Relaxed structures: amorphous Ga30Ge15Se55

A learned potential made each cell by melting and quenching, and DFT then relaxed it at 0 K.

A cell of the glass, with its volume free (Ga30Ge15Se55), relaxed in r2SCAN+rVV10:
100
Lattice="13.805 0 0 0 13.805 0 0 0 13.805" pbc="T T T"
Se 1.298 0.471 0.04
Se 4.99 1.733 0.433
Se 11.62 8.452 0.362
Se 4.838 5.48 0.671
Ga 1.056 2.84 0.934
Se 5.88 11.538 0.916
Ga 8.241 12.182 1.014
Se 8.62 0.72 1.22
Se 9.173 4.975 1.336
Se 0.985 6.793 1.295
Se 12.618 3.493 1.386
Se 2.232 10.75 1.435
Se 12.19 12.249 1.713
Ga 6.986 5.735 1.842
Ga 0.828 12.673 1.771
Se 6.491 8.108 2.182
Ge 0.175 9.115 2.194
Ge 12.591 5.818 2.299
Se 2.596 3.194 2.702
Ge 8.967 8.468 2.884
Ga 1.983 5.426 3.059
Se 8.831 11.05 3.099
Ga 11.217 10.976 3.627
Se 6.383 4.494 3.869
Se 3.559 7.075 3.926
Ga 2.538 11.097 3.858
Se 1.543 13.405 3.985
Se 11.58 8.635 4.233
Se 4.742 10.79 4.433
Se 8.449 1.736 4.598
Se 12.016 1.687 4.55
Se 10.232 4.79 4.744
Se 0.788 9.715 4.702
Se 0.234 5.657 4.755
Se 4.664 1.118 5.076
Ga 5.16 5.94 5.347
Ga 1.64 7.565 5.369
Ge 8.543 8.23 5.448
Ga 13.369 13.692 5.423
Ge 8.093 3.915 5.697
Se 11.689 12.032 5.681
Ga 4.987 12.561 5.906
Ge 10.231 0.767 6.178
Ga 6.859 0.953 6.184
Ge 12.139 3.666 6.206
Se 7.427 12.385 6.162
Se 6.214 7.936 6.33
Ga 9.736 6.396 6.471
Ga 11.565 9.098 6.677
Ge 0.923 2.8 6.821
Ge 3.461 2.421 6.853
Se 9.342 9.835 7.095
Se 4.699 4.501 7.236
Se 11.952 6.783 7.578
Se 2.534 7.755 7.553
Se 0.392 0.37 7.693
Se 13.32 10.354 7.997
Se 10.666 2.602 8.081
Se 4.318 12.48 8.216
Se 6.883 1.504 8.519
Se 8.481 5.819 8.568
Ga 4.457 1.101 8.662
Ge 6.907 12.471 8.654
Ge 6.264 7.269 8.786
Se 1.171 4.148 8.892
Ga 12.19 0.996 9.041
Ga 1.115 8.878 9.067
Ga 3.451 5.783 9.367
Se 10.543 12.81 9.407
Ga 10.457 6.758 9.5
Se 6.672 9.664 9.494
Ga 11.896 10.816 9.9
Se 2.457 10.55 10.318
Se 10.392 8.998 10.537
Se 3.032 1.006 10.664
Ga 1.231 2.671 10.757
Se 5.308 4.229 10.995
Se 0.419 7.547 11.026
Ga 4.829 10.035 10.952
Se 12.961 1.573 11.188
Se 11.254 5.451 11.466
Se 6.948 13.554 11.532
Ge 9.651 13.481 11.759
Se 8.635 2.908 11.858
Ga 11.947 7.732 11.945
Se 13.244 11.4 11.857
Se 7.868 7.024 12.035
Ga 5.659 6.227 12.28
Ge 1.292 9.556 12.344
Ge 5.207 12.073 12.448
Se 4.436 8.353 12.645
Se 1.809 4.061 12.727
Ga 9.096 5.107 12.771
Se 9.415 11.24 12.848
Ga 3.637 0.156 12.891
Ga 4.19 3.643 13.002
Ga 7.217 1.501 13.23
Ga 10.75 1.684 13.346
Ga 11.691 10.773 13.607
Ge 6.758 9.106 13.681

A cell of the glass, with its volume free (Ga30Ge15Se55), relaxed in r2SCAN+rVV10:
100
Lattice="13.8096 0 0 0 13.8096 0 0 0 13.8096" pbc="T T T"
Se 8.62 1.611 0.082
Ge 2.885 4.642 0.547
Ga 10.824 0.927 0.555
Ga 12.664 4.181 0.554
Ge 5.471 1.986 1.144
Se 2.678 8.656 1.152
Se 3.827 12.218 1.4
Se 0.893 0.57 1.531
Ga 13.531 12.332 1.549
Se 11.06 12.472 1.521
Se 0.508 5.387 1.703
Se 12.011 8.329 1.765
Ge 5.162 9.995 1.786
Se 11.595 2.628 2.229
Ge 10.686 6.412 2.157
Se 7.592 11.278 2.199
Se 3.343 2.883 2.349
Se 8.472 7.55 2.351
Ge 7.151 13.688 2.778
Se 6.925 3.319 2.858
Se 5.114 6.64 3.095
Se 0.449 10.676 3.177
Ga 13.534 1.514 3.343
Ga 2.691 11.635 3.446
Ga 4.813 4.29 3.582
Ga 8.524 9.668 3.692
Ge 10.826 4.549 3.865
Ga 10.659 12.777 3.898
Ge 13.308 5.354 4.018
Ga 7.219 6.872 4.334
Se 4.5 10.204 4.27
Se 5.232 0.199 4.373
Se 10.723 10.403 4.417
Se 8.973 0.519 4.579
Se 0.849 3.248 4.637
Se 1.539 7.31 4.613
Ga 3.811 7.89 4.728
Se 12.504 0.046 5.025
Ge 6.509 2.214 5.232
Se 2.203 13.21 5.206
Ga 0.197 11.946 5.258
Se 7.367 8.896 5.645
Se 4.328 3.605 5.865
Se 7.781 5.154 5.964
Se 10.913 7.118 6.068
Ge 4.522 12.535 6.479
Ga 11.196 9.532 6.661
Se 13.516 10.045 6.675
Se 11.327 3.24 6.938
Ga 13.783 3.189 6.865
Ga 8.644 0.089 7.011
Ga 1.815 7.104 6.958
Ga 5.599 5.2 7.147
Se 4.379 7.298 7.059
Ge 8.704 7.129 7.45
Ga 11.784 5.558 7.819
Se 7.026 12.335 7.843
Se 10.842 13.221 7.796
Se 4.069 0.93 7.871
Se 8.017 2.118 8.1
Se 0.409 5.264 8.099
Se 0.288 1.21 8.237
Se 2.795 10.74 8.326
Ge 1.215 8.927 8.481
Se 9.684 9.856 8.497
Ga 11.63 1.529 8.7
Ga 6.283 0.61 8.822
Ga 2.37 1.223 9.624
Se 6.297 4.908 9.569
Se 10.248 5.929 9.557
Se 6.451 9.034 9.824
Ga 10.565 11.797 9.791
Ga 10.922 8.249 10.041
Ga 4.054 9.644 10.004
Se 12.938 11.456 9.96
Ga 13.251 8.838 10.213
Se 3.03 7.483 10.343
Se 2.876 3.419 10.572
Ga 5.398 6.954 10.583
Se 10.688 2.063 10.845
Se 6.179 0.935 11.201
Ga 5.239 3.221 11.16
Se 2.251 13.419 11.294
Se 9.15 12.233 11.619
Ga 8.66 0.732 11.683
Ga 13.779 12.941 11.666
Se 4.388 10.933 12.022
Se 0.08 7.576 12.144
Se 9.986 8.838 12.159
Ge 12.346 1.036 12.424
Se 13.631 3.119 12.383
Ge 6.599 9.556 12.399
Ge 2.264 2.558 12.973
Se 5.762 7.216 12.966
Ge 3.16 6.971 13.223
Ga 11.798 7.741 13.254
Se 0.236 11.126 13.332
Se 5.491 4.004 13.403
Se 10.685 5.446 13.694
Ga 2.626 10.673 13.69

A cell of the glass, with its volume free (Ga30Ge15Se55), relaxed in r2SCAN+rVV10:
100
Lattice="13.7811 0 0 0 13.7811 0 0 0 13.7811" pbc="T T T"
Ga 4.207 8.601 0.664
Se 9.135 11.591 0.799
Se 5.277 6.534 0.917
Ge 13.625 2.54 1.125
Ga 7.606 9.779 1.139
Se 8.743 1.845 1.435
Ge 2.28 3.267 1.491
Se 8.978 6.038 1.465
Ga 12.521 0.388 1.582
Ga 1.342 6.688 1.619
Ga 10.076 3.996 1.693
Se 2.04 8.985 1.727
Se 5.329 10.535 1.669
Ga 6.356 2.288 1.91
Se 0.868 13.202 2.149
Se 12.789 6.435 2.18
Se 12.519 10.308 2.869
Se 5.35 0.363 2.988
Ga 4.654 5.871 3.08
Se 2.321 5.176 3.224
Se 8.147 8.68 3.196
Ge 2.353 1.373 3.368
Se 6.446 4.227 3.402
Ga 9.786 11.211 3.504
Se 11.257 13.751 3.641
Ga 9.639 1.81 3.792
Ga 6.072 9.568 3.848
Ge 7.449 12.988 3.814
Se 10.813 3.821 3.943
Ga 12.78 8.242 3.943
Ga 0.405 11.691 3.911
Ga 2.538 8.887 4.191
Se 2.79 11.281 4.428
Ge 4.449 1.95 4.76
Se 4.65 7.776 4.753
Se 0.723 2.548 4.939
Se 10.701 7.511 5.047
Ga 12.806 0.886 5.397
Se 8.026 1.08 5.419
Se 0.792 7.919 5.429
Se 6.12 11.504 5.414
Ge 6.404 3.205 5.861
Se 13.65 12.496 6.151
Ga 10.263 9.37 6.618
Se 10.159 11.735 6.632
Ga 2.291 12.391 6.637
Se 3.65 4.56 6.683
Se 3.809 0.538 6.775
Ga 2.33 2.538 6.858
Se 11.295 1.675 7.034
Ga 11.546 6.53 7.109
Ga 7.882 11.225 7.134
Se 13.46 5.138 7.218
Se 7.941 8.775 7.228
Ga 12.791 3.003 8.247
Se 9.541 5.526 8.362
Ge 8.672 0.902 8.47
Se 11.537 8.504 8.514
Se 2.59 11.242 8.681
Se 6.657 2.492 8.791
Ga 3.728 5.608 8.835
Se 6.912 12.678 8.818
Se 1.186 2.149 8.914
Se 2.056 7.425 9.067
Ge 0.17 10.7 9.149
Se 6.003 6.665 9.168
Ge 9.125 7.977 9.348
Ga 7.306 4.655 9.439
Ge 0.051 5.991 9.603
Se 13.434 13.084 10.11
Se 12.035 3.172 10.507
Se 4.053 0.851 10.634
Ga 10.521 4.95 10.56
Se 9.936 10.89 10.738
Ge 1.111 3.968 10.811
Se 3.759 4.443 10.903
Ge 4.384 12.084 10.991
Ga 8.121 12.493 10.974
Se 9.487 0.746 11.099
Ga 11.297 12.905 11.208
Ga 1.839 8.133 11.426
Se 0.281 9.884 11.559
Se 8.343 4.511 11.683
Ge 5.328 6.311 11.728
Ge 6.291 1.338 11.762
Se 11.112 6.996 11.844
Se 4.132 8.699 11.982
Ga 0.551 12.798 12.422
Se 6.42 12.637 12.643
Se 7.871 8.721 12.718
Se 0.885 1.497 12.83
Ga 3.238 0.854 12.921
Se 1.176 6.155 12.97
Ga 8.927 6.564 12.997
Ge 10.274 9.926 13.138
Se 2.86 12.231 13.144
Ga 12.564 6.045 13.543
Se 12.144 12.464 13.498
Se 4.929 2.507 13.698
Se 11.8 3.734 13.71

A cell of the glass, with its volume free (Ga30Ge15Se55), relaxed in r2SCAN+rVV10:
100
Lattice="13.7259 0 0 0 13.7259 0 0 0 13.7259" pbc="T T T"
Se 5.869 3.642 0.049
Se 2.133 9.816 0.334
Se 2.292 2.851 0.48
Se 9.276 13.542 0.649
Ga 4.344 9.019 0.901
Ga 8.139 3.526 1.039
Se 5.677 13.675 1.043
Ga 11.401 0.641 1.279
Ge 1.67 5.779 1.305
Se 4.125 6.585 1.273
Se 12.614 9.948 1.28
Se 12.107 3.041 1.436
Ge 7.742 1.157 1.903
Ge 0.678 8.307 1.971
Ga 10.248 6.849 2.142
Se 1.679 12.499 2.117
Se 8.718 8.817 2.435
Ge 10.414 10.772 2.394
Ge 3.61 0.879 2.643
Se 8.69 5.082 2.785
Se 5.088 9.998 2.892
Se 12.304 6.884 3.408
Ga 3.113 11.106 3.447
Se 11.928 0.064 3.629
Ga 12.756 2.38 3.691
Se 5.014 2.972 3.734
Se 7.679 0.182 4.057
Ge 9.499 2.95 4.129
Se 1.266 9.528 4.086
Ga 0.602 13.367 4.063
Se 1.398 2.025 4.164
Se 1.844 5.589 4.35
Se 4.298 12.926 4.598
Se 5.965 6.329 4.677
Ga 8.721 9.189 4.862
Ga 4.097 4.904 4.95
Se 10.797 10.526 4.953
Se 11.655 3.89 5.181
Ga 11.7 8.273 5.231
Ga 6.605 2.005 5.276
Ga 1.703 7.619 5.571
Se 9.551 7.153 5.907
Se 6.625 10.043 5.852
Se 8.265 3.424 6.147
Se 0.735 12.226 6.172
Ga 5.671 7.773 6.437
Ga 2.171 2.069 6.564
Ge 3.498 13.648 6.758
Se 13.408 8.239 6.94
Se 10.949 0.085 6.957
Ga 11.517 2.478 7.147
Se 3.72 3.943 7.167
Se 5.861 0.706 7.258
Se 3.37 7.94 7.341
Ge 12.499 5.959 7.599
Ga 13.259 13.605 7.713
Se 0.154 2.217 7.92
Ge 3.349 11.471 8.046
Ga 9.314 7.903 8.209
Ga 7.044 10.042 8.286
Se 9.427 10.383 8.446
Ga 3.056 5.796 8.713
Se 6.851 7.617 8.658
Ge 9.309 0.88 8.786
Se 10.393 3.089 9.123
Se 0.687 5.497 9.189
Ga 5.367 1.858 9.315
Se 10.903 6.686 9.418
Se 5.646 11.655 9.359
Se 2.955 1.762 9.798
Se 6.322 4.075 9.791
Se 0.02 12.632 9.903
Ga 2.498 13.002 9.86
Se 3.4 8.871 10.511
Ge 10.909 10.973 10.502
Ge 4.183 5.064 10.921
Se 10.18 13.396 10.906
Se 6.675 0.688 11.144
Se 13.254 8.708 11.245
Ga 12.427 0.469 11.3
Ge 13.189 6.085 11.316
Se 13.146 2.734 11.375
Ga 4.615 10.693 11.369
Ga 9.169 5.909 11.669
Ga 7.186 2.994 11.81
Ge 7.647 8.664 11.778
Ga 3.413 2.894 12.024
Ga 1.775 8.451 12.15
Se 3.243 12.564 12.192
Se 1.734 6.046 12.471
Se 9.705 10.076 12.597
Ge 4.735 0.79 12.681
Se 9.377 3.365 12.671
Ga 5.321 5.942 12.945
Ga 11.673 8.729 13.123
Se 6.053 10.152 13.186
Se 7.434 6.926 13.531
Ga 0.102 2.179 13.551
Se 11.098 6.468 13.641
Se 13.162 13.496 13.558

A cell of the glass, with its volume free (Ga30Ge15Se55), relaxed in r2SCAN+rVV10:
100
Lattice="13.7962 0 0 0 13.7962 0 0 0 13.7962" pbc="T T T"
Ga 0.862 12.049 0.434
Se 0.857 9.565 0.627
Ga 8.815 10.864 0.554
Ge 5.862 12.918 0.617
Se 8.293 13.309 0.624
Ga 12.935 1.519 0.715
Ga 2.825 1.191 1.228
Se 12.473 12.922 1.156
Se 7.184 3.229 1.346
Ga 9.644 3.001 1.405
Se 6.719 9.971 1.481
Se 10.812 5.012 1.653
Ga 12.578 9.014 1.793
Se 2.67 6.443 2.128
Ge 10.548 10.371 2.215
Se 2.342 12.879 2.237
Se 3.5 3.142 2.324
Ge 7.52 5.611 2.277
Ge 3.62 8.77 2.428
Se 13.483 2.8 2.562
Ge 4.965 11.75 2.626
Ge 5.007 5.652 2.936
Se 9.374 8.272 2.933
Se 13.122 7.078 3.08
Ga 8.695 13.627 3.055
Se 9.74 1.915 3.6
Ga 7.23 9.156 3.673
Ge 12.753 12.715 3.704
Se 6.293 13.738 3.745
Se 10.297 11.986 3.998
Ga 12.357 1.381 4.135
Se 2.033 9.575 4.205
Se 5.33 7.789 4.25
Ga 11.15 7.509 4.359
Ga 3.364 3.067 4.678
Se 5.722 3.92 5.018
Ge 0.546 7.872 5.465
Se 7.512 10.567 5.691
Se 2.151 4.917 5.792
Se 10.492 5.727 5.765
Ga 6.176 12.605 5.848
Se 12.047 9.182 5.904
Se 2.571 1.308 6.001
Se 3.82 12.044 6.218
Se 12.473 2.497 6.281
Ge 3.511 9.466 6.27
Ge 8.243 6.56 6.593
Ga 0.948 2.903 6.786
Ge 4.456 5.539 6.751
Se 7.42 0.508 7.115
Ga 6.535 2.93 7.056
Se 1.242 9.769 7.308
Ga 11.472 7.389 7.466
Se 10.359 12.263 7.718
Ga 8.784 10.402 7.817
Se 8.459 4.368 7.897
Se 0.615 13.187 8.247
Se 12.845 5.677 8.319
Se 9.372 8.127 8.494
Ga 2.916 12.26 8.52
Se 4.813 3.751 8.618
Ge 12.682 11.191 8.797
Se 6.654 10.827 9.022
Ga 6.552 13.306 9.101
Se 1.187 3.178 9.332
Se 2.796 6.738 9.256
Se 10.806 2.092 9.428
Se 4.318 0.339 9.504
Ga 1.763 8.946 9.48
Ga 6.807 4.835 9.589
Ga 10.226 13.545 9.799
Ga 0.78 5.563 9.965
Se 6.594 7.101 10.135
Se 3.25 10.637 10.203
Ge 13.741 0.095 10.491
Se 13.383 8.972 10.451
Ge 13.02 2.5 10.766
Se 8.065 13.681 10.959
Ga 4.487 6.788 11.1
Se 11.922 12.354 11.065
Se 7.425 3.195 11.32
Se 10.672 5.468 11.283
Ga 7.432 11.322 11.274
Ga 9.925 3.254 11.43
Ga 3.948 13.374 11.781
Se 9.103 10.013 12.149
Ge 1.561 13.206 12.197
Se 4.272 4.646 12.442
Se 0.615 5.776 12.504
Se 5.334 11.475 12.537
Ga 13.596 8.093 12.617
Se 3.761 8.362 12.698
Se 1.244 1.688 13.178
Ga 6.631 4.547 13.175
Se 10.657 1.769 13.319
Se 4.871 1.127 13.471
Ga 10.088 6.076 13.492
Ga 2.841 6.361 13.535
Se 11.386 8.219 13.56
Se 7.641 6.653 13.75

A cell of the glass, with its volume free (Ga30Ge15Se55), relaxed in r2SCAN+rVV10:
100
Lattice="13.7183 0 0 0 13.7183 0 0 0 13.7183" pbc="T T T"
Se 11.294 6.451 0.201
Se 12.777 10.489 0.196
Se 3.179 1.506 0.327
Se 11.789 0.699 0.537
Ge 3.108 6.087 0.54
Se 7.454 6.843 0.501
Ga 11.182 3.088 0.714
Ga 5.966 8.75 0.711
Ge 9.329 8.491 0.782
Ge 2.453 9.26 1.188
Se 0.973 7.287 1.428
Ga 9.996 13.01 1.39
Ga 8.194 2.5 1.725
Se 7.583 10.27 1.714
Se 4.574 11.689 1.776
Ga 3.27 13.592 2.11
Se 7.848 0.173 2.188
Ga 3.834 2.898 2.203
Se 4.259 7.919 2.157
Se 6.225 3.756 2.379
Se 1.016 12.67 2.565
Se 10.107 3.547 2.9
Se 2.814 4.841 3.112
Se 10.762 11.588 3.116
Se 13.627 2.105 3.33
Ge 1.88 10.474 3.323
Ga 7.715 9.579 4.017
Se 3.846 1.268 4.059
Ge 8.026 6.247 4.25
Se 9.777 8.265 4.197
Se 13.403 9.564 4.246
Ga 0.905 4.089 4.343
Se 12.798 5.61 4.443
Ga 11.427 2.057 4.475
Ga 5.846 2.64 4.538
Ge 8.866 13.45 4.477
Ge 11.808 13.272 4.563
Ge 0.693 0.121 4.806
Se 3.625 10.899 4.853
Se 6.177 7.947 4.996
Se 7.169 11.59 5.238
Ga 0.036 7.433 5.519
Se 7.875 1.914 5.594
Se 5.226 4.561 5.889
Se 2.379 7.387 6.105
Se 1.859 3.266 6.393
Se 9.096 5.508 6.46
Ga 12.787 10.361 6.486
Ga 9.936 7.798 6.593
Ga 2.743 9.755 6.707
Se 11.084 12.166 6.745
Se 11.351 2.663 6.789
Ga 8.698 11.432 7.097
Se 4.593 0.533 7.2
Se 12.219 8.143 7.416
Ga 6.411 8.472 7.35
Se 1.019 11.225 7.525
Ga 13.55 2.979 7.647
Ga 6.95 4.902 7.551
Ge 3.198 5.293 7.578
Ga 6.809 1.171 7.678
Se 8.644 9.211 8.118
Se 4.683 9.935 8.272
Se 0.309 0.65 8.392
Ga 5.159 12.351 8.452
Se 5.837 6.622 8.73
Se 7.628 12.798 8.831
Se 7.321 3.066 9.132
Se 13.648 4.885 9.151
Se 3.197 2.855 9.855
Se 12.062 11.131 10.031
Ga 2.051 0.694 10.071
Se 9.908 5.705 10.083
Ge 0.564 9.784 10.082
Se 10.529 0.883 10.16
Se 3.449 12.476 10.2
Ga 12.636 13.531 10.237
Ge 11.567 3.922 10.348
Se 2.741 6.871 10.282
Ga 5.489 2.797 10.835
Ga 1.761 4.734 10.801
Se 13.183 7.689 11.203
Ge 6.712 6.45 11.626
Ga 10.813 7.22 11.582
Se 6.445 0.772 11.65
Se 0.589 0.087 11.996
Se 9.337 9.106 11.976
Ge 4.267 7.199 12.148
Ga 11.059 10.804 12.224
Ga 1.126 11.224 12.183
Ga 10.08 0.805 12.445
Se 5.1 9.776 12.352
Se 5.384 4.486 12.474
Ga 4.519 13.453 12.466
Ge 12.396 4.429 12.768
Se 9.202 12.293 12.925
Se 1.043 4.179 13.014
Se 8.95 2.88 13.163
Ge 3.49 11.392 13.322
Ga 13.119 8.086 13.548
